Relaxed crystal structures

FeS (P-62c), relaxed in r2SCAN:
{"group": "P-62c", "cell": {"a": 5.945, "c": 11.816}, "sites": [["Fe", "12i", 0.398, 0.0735, 0.1219], ["S", "2a", 0, 0, 0], ["S", "4f", "1/3", "2/3", 0.0252], ["S", "6h", 0.6655, 0.0003, 0.25]]}

Fe2VS4 (P-3m1), relaxed in r2SCAN:
{"group": "P-3m1", "cell": {"a": 3.613, "c": 12.192}, "sites": [["V", "1b", 0, 0, 0.5], ["Fe", "2d", "1/3", "2/3", 0.2064], ["S", "2d", "1/3", "2/3", 0.8614], ["S", "2d", "1/3", "2/3", 0.3924]]}

VS (P63/mmc), relaxed in r2SCAN:
{"group": "P6_3/mmc", "cell": {"a": 3.52, "c": 5.849}, "sites": [["V", "2a", 0, 0, 0], ["S", "2c", "1/3", "2/3", 0.25]]}

Fe9S8 (Fm-3m), relaxed in r2SCAN:
{"group": "Fm-3m", "cell": {"a": 10.481}, "sites": [["Fe", "4b", 0.5, 0.5, 0.5], ["Fe", "32f", 0.1231, 0.1231, 0.1231], ["S", "8c", 0.25, 0.25, 0.25], ["S", "24e", 0.2651, 0, 0]]}

Fe8VS8 (Fm-3m), relaxed in r2SCAN:
{"group": "Fm-3m", "cell": {"a": 10.538}, "sites": [["V", "4b", 0.5, 0.5, 0.5], ["Fe", "32f", 0.1236, 0.1236, 0.1236], ["S", "8c", 0.25, 0.25, 0.25], ["S", "24e", 0.2641, 0, 0]]}

V2S3 (C2/c), relaxed in r2SCAN:
{"group": "C2/c", "cell": {"a": 10.22, "b": 6.164, "c": 6.363, "beta": 121}, "sites": [["V", "8f", 0.1021, 0.2448, 0.0212], ["S", "4e", 0, 0.068, 0.25], ["S", "8f", 0.1552, 0.4073, 0.7286]]}

FeVS4 (I-4), relaxed in r2SCAN:
{"group": "I-4", "cell": {"a": 5.352, "c": 9.826}, "sites": [["Fe", "2a", 0, 0, 0], ["V", "2c", 0, 0.5, 0.25], ["S", "8g", 0.2314, 0.2595, 0.1278]]}

FeVS3 (R3c), relaxed in r2SCAN:
{"group": "R3c", "cell": {"a": 6.043, "c": 16.243}, "sites": [["Fe", "6a", 0, 0, 0.343], ["V", "6a", 0, 0, 0.1557], ["S", "18b", 0.318, -0.0016, 0.2461]]}
